Relaxed crystal structures

CeNi5Si3 (Cmcm), relaxed in PBE:
{"group": "Cmcm", "cell": {"a": 3.684, "b": 11.769, "c": 11.593}, "sites": [["Ce", "4c", 0, 0.6601, 0.25], ["Ni", "4b", 0, 0.5, 0], ["Ni", "8f", 0, 0.9494, 0.1456], ["Ni", "8f", 0, 0.3034, 0.0665], ["Si", "4c", 0, 0.3855, 0.25], ["Si", "8f", 0, 0.1171, 0.0393]]}
